Relaxed structures from a DFT study of Ti at the Σ9 (114)[1-10] symmetric tilt grain boundary in bcc Mo

They can include metastable forms and reference structures, such as a clean host or a free molecule. Learned potentials proposed many of the starting structures, and made any amorphous part.

A periodic cell (Mo143Ti), relaxed in r2SCAN with the first 20 atoms held:
144
Lattice="8.9117 0 0 0 9.4523 0 0 0 27.2938" pbc="T T T"
Mo 1.114 3.699 0.082
Mo 5.57 3.699 0.082
Mo 3.342 8.425 0.082
Mo 7.798 8.425 0.082
Mo 1.114 1.07 0.304
Mo 5.57 1.07 0.304
Mo 3.342 5.796 0.304
Mo 7.798 5.796 0.304
Mo 3.342 3.192 1.466
Mo 7.798 3.192 1.466
Mo 1.114 7.918 1.466
Mo 5.57 7.918 1.466
Mo 3.342 0.528 25.355
Mo 7.798 0.528 25.355
Mo 1.114 5.255 25.355
Mo 5.57 5.255 25.355
Mo 3.342 3.078 26.033
Mo 7.798 3.078 26.033
Mo 1.114 7.804 26.033
Mo 5.57 7.804 26.033
Mo 3.343 0.625 2.09
Mo 7.798 0.625 2.09
Mo 1.114 5.351 2.089
Mo 5.57 5.351 2.089
Mo 1.116 2.662 2.863
Mo 5.572 2.662 2.862
Mo 3.344 7.387 2.861
Mo 7.799 7.387 2.862
Mo 1.115 0.061 3.557
Mo 5.571 0.061 3.558
Mo 3.344 4.787 3.559
Mo 7.799 4.787 3.559
Mo 3.343 2.13 4.351
Mo 7.799 2.13 4.351
Mo 1.115 6.856 4.351
Mo 5.571 6.856 4.351
Mo 1.116 4.255 5.051
Mo 5.571 4.255 5.051
Mo 3.344 8.98 5.051
Mo 7.799 8.98 5.051
Mo 1.116 1.624 5.815
Mo 5.571 1.625 5.814
Mo 3.343 6.35 5.815
Mo 7.799 6.35 5.815
Mo 3.343 3.735 6.53
Mo 7.8 3.734 6.53
Mo 1.115 8.46 6.526
Mo 5.571 8.462 6.527
Mo 3.342 1.09 7.321
Mo 7.799 1.09 7.321
Mo 1.115 5.815 7.323
Mo 5.571 5.816 7.324
Mo 1.114 3.205 8.027
Mo 5.57 3.204 8.028
Mo 3.341 7.93 8.028
Mo 7.8 7.93 8.029
Mo 1.114 0.582 8.784
Mo 5.57 0.578 8.779
Mo 3.341 5.302 8.784
Mo 7.8 5.302 8.785
Mo 3.343 2.698 9.501
Mo 7.798 2.698 9.501
Mo 1.115 7.42 9.494
Mo 5.571 7.421 9.496
Mo 3.344 0.034 10.279
Mo 7.798 0.034 10.28
Mo 1.115 4.761 10.301
Mo 5.571 4.764 10.296
Mo 1.115 2.161 10.999
Mo 5.571 2.152 10.992
Mo 3.346 6.887 10.996
Mo 7.798 6.887 10.996
Mo 3.364 4.192 11.719
Mo 7.778 4.192 11.719
Mo 1.116 8.905 11.69
Mo 5.571 8.919 11.706
Mo 3.336 1.624 12.379
Mo 7.808 1.624 12.379
Mo 1.117 6.367 12.389
Mo 5.572 6.382 12.384
Mo 1.117 0.949 13.724
Mo 5.572 1.017 13.724
Mo 3.348 5.765 13.74
Mo 7.798 5.764 13.74
Ti 1.114 3.649 13.774
Mo 5.567 3.645 13.873
Mo 3.367 8.379 13.956
Mo 7.769 8.38 13.958
Mo 3.331 1.546 15.107
Mo 7.809 1.545 15.107
Mo 1.115 6.274 15.123
Mo 5.57 6.283 15.116
Mo 5.569 8.834 15.745
Mo 3.364 4.114 15.755
Mo 7.776 4.114 15.755
Mo 1.113 8.817 15.757
Mo 1.114 2.078 16.496
Mo 5.569 2.059 16.504
Mo 3.344 6.79 16.521
Mo 7.794 6.789 16.52
Mo 1.113 4.664 17.203
Mo 5.57 4.663 17.199
Mo 3.341 9.395 17.206
Mo 7.797 9.394 17.207
Mo 3.344 2.599 18
Mo 7.796 2.599 18
Mo 1.114 7.325 18.006
Mo 5.57 7.323 18.004
Mo 1.114 0.481 18.695
Mo 5.569 0.475 18.701
Mo 3.339 5.201 18.71
Mo 7.801 5.201 18.71
Mo 1.114 3.1 19.464
Mo 5.571 3.1 19.462
Mo 3.34 7.829 19.468
Mo 7.8 7.829 19.467
Mo 3.342 0.99 20.177
Mo 7.798 0.99 20.177
Mo 1.114 5.714 20.178
Mo 5.57 5.714 20.174
Mo 3.342 3.633 20.973
Mo 7.799 3.633 20.973
Mo 1.115 8.36 20.974
Mo 5.571 8.361 20.973
Mo 1.114 1.519 21.677
Mo 5.57 1.519 21.678
Mo 3.343 6.247 21.682
Mo 7.798 6.247 21.683
Mo 1.115 4.143 22.432
Mo 5.57 4.142 22.432
Mo 3.343 8.87 22.432
Mo 7.798 8.87 22.432
Mo 3.342 2.022 23.149
Mo 7.798 2.022 23.149
Mo 1.114 6.748 23.149
Mo 5.57 6.748 23.148
Mo 3.343 4.682 23.939
Mo 7.799 4.682 23.938
Mo 1.115 9.408 23.939
Mo 5.571 9.408 23.937
Mo 1.115 2.558 24.648
Mo 5.571 2.558 24.648
Mo 3.344 7.284 24.651
Mo 7.798 7.284 24.651

A periodic cell (Mo143Ti), relaxed in r2SCAN with the first 20 atoms held:
144
Lattice="8.9117 0 0 0 9.4523 0 0 0 27.2938" pbc="T T T"
Mo 1.114 3.699 0.082
Mo 5.57 3.699 0.082
Mo 3.342 8.425 0.082
Mo 7.798 8.425 0.082
Mo 1.114 1.07 0.304
Mo 5.57 1.07 0.304
Mo 3.342 5.796 0.304
Mo 7.798 5.796 0.304
Mo 3.342 3.192 1.466
Mo 7.798 3.192 1.466
Mo 1.114 7.918 1.466
Mo 5.57 7.918 1.466
Mo 3.342 0.528 25.355
Mo 7.798 0.528 25.355
Mo 1.114 5.255 25.355
Mo 5.57 5.255 25.355
Mo 3.342 3.078 26.033
Mo 7.798 3.078 26.033
Mo 1.114 7.804 26.033
Mo 5.57 7.804 26.033
Mo 3.342 0.627 2.091
Mo 7.798 0.626 2.091
Mo 1.114 5.352 2.09
Mo 5.57 5.353 2.09
Mo 1.115 2.664 2.864
Mo 5.571 2.665 2.864
Mo 3.343 7.391 2.864
Mo 7.799 7.391 2.864
Mo 1.115 0.065 3.56
Mo 5.571 0.065 3.559
Mo 3.343 4.791 3.559
Mo 7.799 4.791 3.559
Mo 3.342 2.135 4.353
Mo 7.798 2.135 4.353
Mo 1.114 6.861 4.353
Mo 5.571 6.861 4.353
Mo 1.115 4.26 5.053
Mo 5.571 4.26 5.054
Mo 3.343 8.986 5.053
Mo 7.799 8.986 5.053
Mo 1.115 1.63 5.818
Mo 5.571 1.631 5.817
Mo 3.343 6.357 5.818
Mo 7.799 6.357 5.818
Mo 3.342 3.741 6.531
Mo 7.798 3.741 6.531
Mo 1.115 8.467 6.531
Mo 5.571 8.468 6.531
Mo 3.342 1.097 7.325
Mo 7.798 1.097 7.325
Mo 1.114 5.823 7.325
Mo 5.57 5.823 7.326
Mo 1.114 3.212 8.031
Mo 5.57 3.211 8.033
Mo 3.342 7.938 8.033
Mo 7.798 7.937 8.033
Mo 1.113 0.586 8.786
Mo 5.569 0.585 8.786
Mo 3.341 5.312 8.786
Mo 7.797 5.312 8.786
Mo 3.342 2.707 9.503
Mo 7.798 2.707 9.503
Mo 1.114 7.433 9.503
Mo 5.57 7.432 9.503
Mo 3.342 0.047 10.291
Mo 7.798 0.047 10.29
Mo 1.114 4.774 10.292
Mo 5.57 4.772 10.294
Mo 1.115 2.171 10.998
Mo 5.571 2.168 11.006
Mo 3.343 6.898 11.004
Mo 7.798 6.898 11.003
Mo 3.342 4.2 11.713
Mo 7.799 4.2 11.714
Mo 1.115 8.927 11.712
Mo 5.57 8.927 11.713
Mo 3.336 1.651 12.382
Mo 7.807 1.651 12.382
Mo 1.116 6.378 12.386
Mo 5.572 6.378 12.385
Mo 1.116 1.019 13.739
Mo 5.571 1.024 13.736
Mo 3.343 5.748 13.732
Mo 7.801 5.749 13.731
Mo 1.111 3.651 13.923
Mo 5.569 3.66 13.919
Mo 3.352 8.38 13.95
Mo 7.783 8.381 13.951
Mo 3.356 1.53 15.105
Mo 7.782 1.53 15.104
Mo 1.113 6.27 15.111
Mo 5.569 6.262 15.112
Mo 3.334 4.093 15.741
Mo 7.802 4.093 15.74
Mo 1.113 8.821 15.745
Mo 5.569 8.819 15.74
Ti 1.112 2.059 16.495
Mo 5.568 2.058 16.51
Mo 3.345 6.787 16.508
Mo 7.792 6.787 16.507
Mo 1.112 4.684 17.218
Mo 5.568 4.662 17.202
Mo 3.333 9.392 17.207
Mo 7.803 9.392 17.207
Mo 3.351 2.594 18.006
Mo 7.787 2.594 18.005
Mo 1.113 7.304 17.996
Mo 5.569 7.315 18
Mo 1.113 0.459 18.718
Mo 5.569 0.463 18.699
Mo 3.344 5.193 18.701
Mo 7.794 5.193 18.701
Mo 1.113 3.088 19.447
Mo 5.569 3.093 19.455
Mo 3.344 7.817 19.463
Mo 7.795 7.817 19.463
Mo 3.345 0.985 20.179
Mo 7.794 0.984 20.178
Mo 1.113 5.712 20.184
Mo 5.569 5.707 20.175
Mo 3.339 3.63 20.975
Mo 7.8 3.63 20.975
Mo 1.114 8.36 20.959
Mo 5.57 8.355 20.971
Mo 1.114 1.52 21.683
Mo 5.57 1.516 21.675
Mo 3.339 6.244 21.676
Mo 7.8 6.244 21.676
Mo 1.114 4.139 22.429
Mo 5.57 4.14 22.427
Mo 3.341 8.867 22.428
Mo 7.8 8.867 22.429
Mo 3.341 2.02 23.149
Mo 7.798 2.02 23.148
Mo 5.569 6.746 23.149
Mo 1.114 6.744 23.152
Mo 3.342 4.679 23.94
Mo 7.799 4.679 23.94
Mo 1.115 9.405 23.932
Mo 5.571 9.406 23.936
Mo 5.571 2.556 24.649
Mo 3.343 7.283 24.647
Mo 7.798 7.283 24.647
Mo 1.115 2.556 24.65

A periodic cell (Mo143Ti), relaxed in r2SCAN with the first 20 atoms held:
144
Lattice="8.9117 0 0 0 9.4523 0 0 0 27.2938" pbc="T T T"
Mo 1.114 3.699 0.082
Mo 5.57 3.699 0.082
Mo 3.342 8.425 0.082
Mo 7.798 8.425 0.082
Mo 1.114 1.07 0.304
Mo 5.57 1.07 0.304
Mo 3.342 5.796 0.304
Mo 7.798 5.796 0.304
Mo 3.342 3.192 1.466
Mo 7.798 3.192 1.466
Mo 1.114 7.918 1.466
Mo 5.57 7.918 1.466
Mo 3.342 0.528 25.355
Mo 7.798 0.528 25.355
Mo 1.114 5.255 25.355
Mo 5.57 5.255 25.355
Mo 3.342 3.078 26.033
Mo 7.798 3.078 26.033
Mo 1.114 7.804 26.033
Mo 5.57 7.804 26.033
Mo 3.342 0.625 2.092
Mo 7.798 0.626 2.091
Mo 1.114 5.352 2.096
Mo 5.57 5.352 2.093
Mo 1.115 2.664 2.862
Mo 5.571 2.663 2.863
Mo 3.344 7.391 2.864
Mo 7.799 7.39 2.865
Mo 1.115 0.063 3.565
Mo 5.571 0.064 3.561
Mo 3.343 4.79 3.557
Mo 7.799 4.79 3.557
Mo 1.115 6.859 4.349
Mo 3.342 2.134 4.353
Mo 7.798 2.134 4.353
Mo 5.57 6.861 4.353
Mo 1.115 4.257 5.056
Mo 5.571 4.258 5.058
Mo 3.342 8.985 5.056
Mo 7.8 8.986 5.056
Mo 1.115 1.633 5.811
Mo 5.571 1.63 5.821
Mo 3.34 6.359 5.819
Mo 7.801 6.359 5.819
Mo 3.34 3.741 6.528
Mo 7.801 3.741 6.527
Mo 1.114 8.472 6.543
Mo 5.57 8.466 6.533
Mo 3.346 1.096 7.322
Mo 7.794 1.096 7.323
Mo 1.114 5.825 7.317
Mo 5.57 5.819 7.325
Mo 1.113 3.201 8.048
Mo 5.569 3.208 8.04
Mo 3.345 7.933 8.034
Mo 7.795 7.934 8.033
Mo 1.113 0.576 8.772
Mo 5.569 0.58 8.789
Mo 3.343 5.31 8.784
Mo 7.795 5.31 8.784
Mo 3.35 2.707 9.497
Mo 7.79 2.707 9.498
Mo 1.114 7.418 9.506
Mo 5.57 7.429 9.504
Mo 3.333 0.051 10.29
Mo 7.807 0.051 10.29
Mo 1.114 4.8 10.275
Mo 5.57 4.776 10.287
Ti 1.115 2.176 11.031
Mo 5.571 2.17 11.004
Mo 3.348 6.899 11.006
Mo 7.794 6.899 11.006
Mo 3.338 4.189 11.704
Mo 7.803 4.189 11.704
Mo 1.115 8.92 11.708
Mo 5.571 8.913 11.715
Mo 3.37 1.64 12.396
Mo 7.773 1.64 12.397
Mo 1.116 6.378 12.388
Mo 5.572 6.362 12.385
Mo 1.116 1.02 13.72
Mo 5.571 1.017 13.728
Mo 3.342 5.74 13.729
Mo 7.802 5.739 13.729
Mo 1.112 3.647 13.925
Mo 3.35 8.371 13.917
Mo 7.784 8.371 13.92
Mo 5.567 3.657 13.959
Mo 3.334 1.539 15.119
Mo 7.804 1.538 15.119
Mo 1.113 6.263 15.111
Mo 5.569 6.262 15.112
Mo 3.34 4.098 15.74
Mo 7.797 4.097 15.74
Mo 1.113 8.825 15.732
Mo 5.569 8.822 15.736
Mo 1.113 2.058 16.514
Mo 5.568 2.056 16.505
Mo 3.34 6.785 16.507
Mo 7.797 6.785 16.507
Mo 1.113 4.661 17.206
Mo 5.569 4.659 17.205
Mo 3.34 9.385 17.203
Mo 7.797 9.385 17.203
Mo 3.341 2.592 18.001
Mo 7.797 2.592 18.001
Mo 1.113 7.317 17.997
Mo 5.569 7.317 17.998
Mo 1.113 0.467 18.697
Mo 5.569 0.465 18.698
Mo 3.341 5.193 18.699
Mo 7.797 5.193 18.699
Mo 1.114 3.095 19.463
Mo 5.57 3.094 19.462
Mo 3.341 7.82 19.461
Mo 7.798 7.82 19.461
Mo 3.342 0.983 20.176
Mo 7.798 0.983 20.176
Mo 1.114 5.71 20.177
Mo 5.57 5.71 20.176
Mo 3.342 3.629 20.972
Mo 7.798 3.629 20.972
Mo 1.114 8.355 20.971
Mo 5.57 8.355 20.971
Mo 1.114 1.515 21.677
Mo 5.57 1.515 21.677
Mo 3.342 6.242 21.677
Mo 7.798 6.242 21.677
Mo 1.115 4.14 22.431
Mo 5.57 4.14 22.43
Mo 3.342 8.866 22.43
Mo 7.798 8.866 22.43
Mo 3.342 2.019 23.148
Mo 7.798 2.019 23.148
Mo 1.114 6.746 23.148
Mo 5.57 6.746 23.148
Mo 3.342 4.68 23.938
Mo 7.799 4.68 23.938
Mo 1.115 9.406 23.936
Mo 5.571 9.406 23.937
Mo 1.115 2.556 24.647
Mo 5.571 2.556 24.648
Mo 3.343 7.283 24.648
Mo 7.799 7.282 24.648

A periodic cell (Mo143Ti), relaxed in r2SCAN with the first 20 atoms held:
144
Lattice="8.9117 0 0 0 9.4523 0 0 0 27.2938" pbc="T T T"
Mo 1.114 3.699 0.082
Mo 5.57 3.699 0.082
Mo 3.342 8.425 0.082
Mo 7.798 8.425 0.082
Mo 1.114 1.07 0.304
Mo 5.57 1.07 0.304
Mo 3.342 5.796 0.304
Mo 7.798 5.796 0.304
Mo 3.342 3.192 1.466
Mo 7.798 3.192 1.466
Mo 1.114 7.918 1.466
Mo 5.57 7.918 1.466
Mo 3.342 0.528 25.355
Mo 7.798 0.528 25.355
Mo 1.114 5.255 25.355
Mo 5.57 5.255 25.355
Mo 3.342 3.078 26.033
Mo 7.798 3.078 26.033
Mo 1.114 7.804 26.033
Mo 5.57 7.804 26.033
Mo 3.342 0.627 2.09
Mo 7.798 0.628 2.089
Mo 1.114 5.354 2.09
Mo 5.57 5.353 2.091
Mo 1.115 2.666 2.863
Mo 5.571 2.666 2.863
Mo 3.343 7.392 2.863
Mo 7.799 7.392 2.863
Mo 1.116 0.067 3.559
Mo 5.571 0.067 3.559
Mo 3.343 4.793 3.558
Mo 7.799 4.793 3.558
Mo 3.343 2.137 4.353
Mo 7.798 2.137 4.353
Mo 1.115 6.864 4.352
Mo 5.571 6.863 4.352
Mo 1.115 4.263 5.052
Mo 5.571 4.262 5.052
Mo 3.343 8.989 5.053
Mo 7.799 8.989 5.053
Mo 1.115 1.634 5.817
Mo 5.571 1.634 5.818
Mo 3.343 6.361 5.816
Mo 7.799 6.361 5.816
Mo 3.343 3.745 6.53
Mo 7.799 3.745 6.53
Mo 1.115 8.472 6.532
Mo 5.571 8.471 6.532
Mo 3.342 1.101 7.326
Mo 7.798 1.101 7.326
Mo 1.114 5.829 7.323
Mo 5.57 5.828 7.323
Mo 1.114 3.216 8.03
Mo 5.57 3.216 8.031
Mo 3.342 7.943 8.031
Mo 7.798 7.943 8.031
Mo 1.114 0.591 8.786
Mo 5.57 0.59 8.787
Mo 3.342 5.318 8.78
Mo 7.798 5.318 8.78
Mo 3.343 2.712 9.501
Mo 7.798 2.712 9.501
Mo 1.115 7.439 9.503
Mo 5.57 7.439 9.505
Mo 3.343 0.053 10.295
Mo 7.798 0.053 10.295
Mo 1.115 4.78 10.282
Mo 5.571 4.78 10.285
Mo 1.116 2.179 11.004
Mo 5.571 2.178 11.007
Mo 3.343 6.903 11.001
Mo 7.799 6.903 11.001
Mo 3.343 4.207 11.698
Mo 7.799 4.207 11.698
Mo 1.115 8.931 11.713
Mo 5.571 8.931 11.716
Mo 3.343 1.662 12.389
Mo 7.802 1.661 12.389
Mo 1.116 6.378 12.382
Mo 5.571 6.372 12.386
Mo 1.116 1.026 13.725
Mo 5.572 1.03 13.732
Mo 3.343 5.748 13.723
Mo 7.8 5.748 13.723
Mo 3.344 8.386 13.936
Mo 7.792 8.386 13.936
Mo 1.112 3.668 14.029
Mo 5.568 3.661 14.026
Mo 3.342 1.524 15.114
Mo 7.796 1.525 15.114
Mo 1.113 6.267 15.095
Mo 5.569 6.262 15.113
Mo 3.35 4.089 15.729
Mo 7.787 4.089 15.728
Mo 1.113 8.824 15.737
Mo 5.569 8.818 15.731
Mo 1.113 2.025 16.511
Mo 5.569 2.047 16.518
Mo 3.33 6.772 16.511
Mo 7.808 6.772 16.511
Ti 1.113 4.652 17.217
Mo 5.569 4.656 17.211
Mo 3.345 9.376 17.207
Mo 7.792 9.376 17.207
Mo 3.332 2.587 17.997
Mo 7.807 2.587 17.997
Mo 1.114 7.314 18.002
Mo 5.569 7.315 17.998
Mo 1.113 0.452 18.701
Mo 5.569 0.46 18.698
Mo 3.355 5.19 18.711
Mo 7.784 5.191 18.711
Mo 1.114 3.089 19.472
Mo 5.57 3.084 19.466
Mo 3.345 7.813 19.464
Mo 7.794 7.814 19.464
Mo 3.343 0.977 20.177
Mo 7.796 0.977 20.177
Mo 1.114 5.705 20.177
Mo 5.57 5.704 20.174
Mo 3.345 3.626 20.971
Mo 7.796 3.626 20.971
Mo 5.57 8.349 20.971
Mo 1.114 8.355 20.974
Mo 1.114 1.515 21.671
Mo 5.57 1.511 21.677
Mo 3.34 6.24 21.682
Mo 7.8 6.24 21.682
Mo 1.114 4.14 22.434
Mo 5.57 4.138 22.429
Mo 3.34 8.865 22.43
Mo 7.8 8.865 22.43
Mo 3.341 2.018 23.148
Mo 7.798 2.018 23.148
Mo 5.57 6.743 23.146
Mo 1.114 6.743 23.15
Mo 3.343 4.678 23.936
Mo 7.799 4.678 23.936
Mo 1.115 9.404 23.938
Mo 5.571 9.404 23.938
Mo 1.115 2.555 24.646
Mo 5.571 2.555 24.647
Mo 3.342 7.281 24.652
Mo 7.799 7.282 24.652

A periodic cell (Mo143Ti), relaxed in r2SCAN with the first 20 atoms held:
144
Lattice="8.9117 0 0 0 9.4523 0 0 0 27.2938" pbc="T T T"
Mo 1.114 3.699 0.082
Mo 5.57 3.699 0.082
Mo 3.342 8.425 0.082
Mo 7.798 8.425 0.082
Mo 1.114 1.07 0.304
Mo 5.57 1.07 0.304
Mo 3.342 5.796 0.304
Mo 7.798 5.796 0.304
Mo 3.342 3.192 1.466
Mo 7.798 3.192 1.466
Mo 1.114 7.918 1.466
Mo 5.57 7.918 1.466
Mo 3.342 0.528 25.355
Mo 7.798 0.528 25.355
Mo 1.114 5.255 25.355
Mo 5.57 5.255 25.355
Mo 3.342 3.078 26.033
Mo 7.798 3.078 26.033
Mo 1.114 7.804 26.033
Mo 5.57 7.804 26.033
Mo 3.342 0.627 2.09
Mo 7.798 0.627 2.091
Mo 1.114 5.353 2.09
Mo 5.57 5.353 2.09
Mo 1.115 2.666 2.864
Mo 5.571 2.665 2.864
Mo 3.343 7.391 2.864
Mo 7.799 7.391 2.864
Mo 1.115 0.065 3.559
Mo 5.571 0.065 3.559
Mo 3.343 4.792 3.56
Mo 7.799 4.792 3.56
Mo 3.342 2.136 4.352
Mo 7.798 2.136 4.353
Mo 1.114 6.862 4.353
Mo 5.57 6.861 4.353
Mo 1.115 4.261 5.053
Mo 5.571 4.261 5.054
Mo 3.343 8.987 5.053
Mo 7.799 8.987 5.054
Mo 1.115 1.632 5.816
Mo 5.571 1.632 5.816
Mo 3.343 6.357 5.818
Mo 7.799 6.357 5.819
Mo 3.342 3.743 6.532
Mo 7.799 3.743 6.533
Mo 1.115 8.469 6.53
Mo 5.571 8.469 6.53
Mo 3.342 1.1 7.323
Mo 7.798 1.1 7.325
Mo 1.114 5.825 7.326
Mo 5.57 5.825 7.326
Mo 1.113 3.214 8.032
Mo 5.57 3.215 8.032
Mo 3.342 7.939 8.031
Mo 7.798 7.939 8.033
Mo 1.113 0.589 8.783
Mo 5.57 0.589 8.783
Mo 3.341 5.312 8.789
Mo 7.797 5.312 8.792
Mo 3.342 2.709 9.504
Mo 7.798 2.71 9.508
Mo 1.114 7.434 9.501
Mo 5.57 7.434 9.501
Mo 3.342 0.049 10.283
Mo 7.798 0.05 10.287
Mo 1.113 4.775 10.297
Mo 5.571 4.776 10.297
Mo 1.114 2.172 10.997
Mo 5.572 2.172 10.997
Mo 3.343 6.9 11.002
Mo 7.799 6.905 11.005
Mo 3.343 4.201 11.725
Mo 7.798 4.2 11.731
Mo 1.118 8.931 11.702
Mo 5.568 8.931 11.703
Mo 3.343 1.648 12.385
Mo 7.799 1.652 12.39
Mo 1.121 6.386 12.386
Mo 5.566 6.386 12.386
Mo 1.122 1.022 13.725
Mo 5.565 1.022 13.725
Mo 3.344 5.764 13.736
Mo 7.8 5.778 13.717
Mo 1.152 3.656 13.869
Mo 5.525 3.655 13.867
Mo 3.339 8.384 13.952
Mo 7.797 8.399 13.963
Mo 3.342 1.537 15.113
Mo 7.797 1.487 15.108
Mo 1.099 6.263 15.116
Mo 5.583 6.263 15.116
Mo 3.341 4.1 15.73
Ti 7.796 4.081 15.701
Mo 1.119 8.818 15.742
Mo 5.561 8.819 15.742
Mo 1.104 2.062 16.501
Mo 5.577 2.062 16.501
Mo 3.341 6.786 16.508
Mo 7.796 6.779 16.52
Mo 1.123 4.659 17.212
Mo 5.558 4.658 17.212
Mo 3.341 9.385 17.204
Mo 7.796 9.379 17.204
Mo 3.341 2.582 17.998
Mo 7.797 2.585 17.999
Mo 1.115 7.314 18.001
Mo 5.568 7.314 18.001
Mo 1.114 0.463 18.698
Mo 5.568 0.463 18.698
Mo 3.341 5.188 18.691
Mo 7.797 5.187 18.69
Mo 1.117 3.096 19.459
Mo 5.566 3.096 19.459
Mo 3.341 7.817 19.462
Mo 7.797 7.82 19.467
Mo 3.341 0.983 20.176
Mo 7.797 0.987 20.169
Mo 1.112 5.709 20.183
Mo 5.571 5.709 20.182
Mo 3.342 3.628 20.968
Mo 7.798 3.629 20.973
Mo 1.112 8.357 20.969
Mo 5.572 8.356 20.969
Mo 1.114 1.515 21.675
Mo 5.57 1.515 21.675
Mo 3.342 6.239 21.67
Mo 7.798 6.24 21.675
Mo 1.114 4.139 22.429
Mo 5.571 4.139 22.429
Mo 3.342 8.865 22.431
Mo 7.798 8.866 22.432
Mo 3.342 2.019 23.146
Mo 7.798 2.02 23.145
Mo 1.113 6.744 23.151
Mo 5.571 6.744 23.151
Mo 3.343 4.679 23.938
Mo 7.799 4.678 23.938
Mo 1.115 9.406 23.936
Mo 5.571 9.406 23.935
Mo 1.115 2.555 24.648
Mo 5.571 2.555 24.649
Mo 3.343 7.282 24.646
Mo 7.799 7.282 24.645

A periodic cell (Mo143Ti), relaxed in r2SCAN with the first 20 atoms held:
144
Lattice="8.9117 0 0 0 9.4523 0 0 0 27.2938" pbc="T T T"
Mo 1.114 3.699 0.082
Mo 5.57 3.699 0.082
Mo 3.342 8.425 0.082
Mo 7.798 8.425 0.082
Mo 1.114 1.07 0.304
Mo 5.57 1.07 0.304
Mo 3.342 5.796 0.304
Mo 7.798 5.796 0.304
Mo 3.342 3.192 1.466
Mo 7.798 3.192 1.466
Mo 1.114 7.918 1.466
Mo 5.57 7.918 1.466
Mo 3.342 0.528 25.355
Mo 7.798 0.528 25.355
Mo 1.114 5.255 25.355
Mo 5.57 5.255 25.355
Mo 3.342 3.078 26.033
Mo 7.798 3.078 26.033
Mo 1.114 7.804 26.033
Mo 5.57 7.804 26.033
Mo 3.342 0.617 2.09
Mo 7.798 0.617 2.089
Mo 1.114 5.344 2.093
Mo 5.569 5.344 2.094
Mo 1.114 2.648 2.863
Mo 5.571 2.648 2.863
Mo 3.342 7.375 2.865
Mo 7.798 7.375 2.866
Mo 1.115 0.045 3.562
Mo 5.57 0.045 3.562
Mo 3.342 4.77 3.561
Mo 7.798 4.77 3.56
Mo 1.113 6.836 4.347
Mo 5.571 6.836 4.347
Mo 3.342 2.11 4.351
Mo 7.798 2.111 4.352
Mo 7.799 8.956 5.05
Mo 1.114 4.229 5.053
Mo 5.571 4.229 5.053
Mo 3.343 8.955 5.051
Mo 1.114 1.594 5.821
Mo 5.571 1.594 5.821
Mo 3.342 6.318 5.825
Mo 7.798 6.319 5.821
Mo 3.342 3.702 6.533
Mo 7.798 3.703 6.529
Mo 1.112 8.43 6.532
Mo 5.571 8.431 6.532
Mo 3.341 1.053 7.319
Mo 7.797 1.058 7.326
Mo 1.112 5.78 7.312
Mo 5.571 5.78 7.311
Mo 1.116 3.164 8.033
Mo 5.566 3.164 8.033
Mo 3.341 7.886 8.029
Mo 7.797 7.89 8.023
Mo 1.113 0.524 8.796
Mo 5.568 0.524 8.796
Mo 3.341 5.249 8.804
Mo 7.797 5.248 8.804
Mo 3.341 2.637 9.498
Mo 7.797 2.642 9.498
Mo 1.115 7.369 9.496
Mo 5.567 7.369 9.496
Mo 1.123 4.71 10.278
Mo 5.559 4.71 10.278
Mo 3.341 9.437 10.288
Mo 7.797 9.431 10.287
Mo 1.103 2.11 10.996
Mo 5.579 2.11 10.996
Mo 3.341 6.834 10.986
Mo 7.797 6.826 10.975
Mo 1.121 8.856 11.744
Mo 5.563 8.856 11.744
Mo 3.342 4.137 11.754
Ti 7.797 4.12 11.787
Mo 7.798 1.52 12.386
Mo 3.342 1.572 12.38
Mo 1.101 6.296 12.376
Mo 5.583 6.296 12.376
Mo 7.796 8.4 13.542
Mo 3.341 8.386 13.559
Mo 1.149 3.656 13.651
Mo 5.529 3.655 13.652
Mo 1.123 1.022 13.763
Mo 5.566 1.022 13.763
Mo 3.344 5.765 13.751
Mo 7.801 5.779 13.772
Mo 3.343 1.615 15.112
Mo 7.799 1.617 15.108
Mo 1.122 6.353 15.11
Mo 5.565 6.353 15.109
Mo 7.798 4.16 15.749
Mo 3.342 4.162 15.758
Mo 1.117 8.891 15.78
Mo 5.567 8.891 15.779
Mo 1.113 2.123 16.497
Mo 5.571 2.123 16.497
Mo 3.342 6.851 16.492
Mo 7.798 6.857 16.488
Mo 1.112 4.721 17.19
Mo 5.571 4.721 17.19
Mo 3.342 9.447 17.204
Mo 7.798 9.448 17.202
Mo 3.342 2.652 17.992
Mo 7.798 2.653 17.989
Mo 1.114 7.377 17.995
Mo 5.571 7.377 17.995
Mo 1.114 0.524 18.709
Mo 5.571 0.524 18.709
Mo 3.342 5.247 18.703
Mo 7.798 5.247 18.699
Mo 1.114 3.143 19.458
Mo 5.57 3.143 19.458
Mo 3.342 7.867 19.459
Mo 7.798 7.867 19.457
Mo 3.342 1.026 20.169
Mo 7.798 1.026 20.168
Mo 1.114 5.751 20.166
Mo 5.57 5.751 20.166
Mo 3.343 3.666 20.969
Mo 7.798 3.666 20.968
Mo 1.115 8.392 20.971
Mo 5.571 8.392 20.971
Mo 5.57 1.55 21.678
Mo 1.115 1.55 21.678
Mo 3.342 6.275 21.676
Mo 7.798 6.275 21.675
Mo 1.114 4.168 22.427
Mo 5.571 4.168 22.427
Mo 3.342 8.893 22.428
Mo 7.798 8.893 22.427
Mo 3.342 2.04 23.146
Mo 7.798 2.04 23.145
Mo 1.114 6.766 23.145
Mo 5.57 6.766 23.145
Mo 3.343 4.696 23.938
Mo 7.799 4.696 23.938
Mo 1.115 9.421 23.939
Mo 5.571 9.422 23.939
Mo 1.115 2.568 24.648
Mo 5.571 2.568 24.648
Mo 3.343 7.294 24.648
Mo 7.799 7.294 24.648
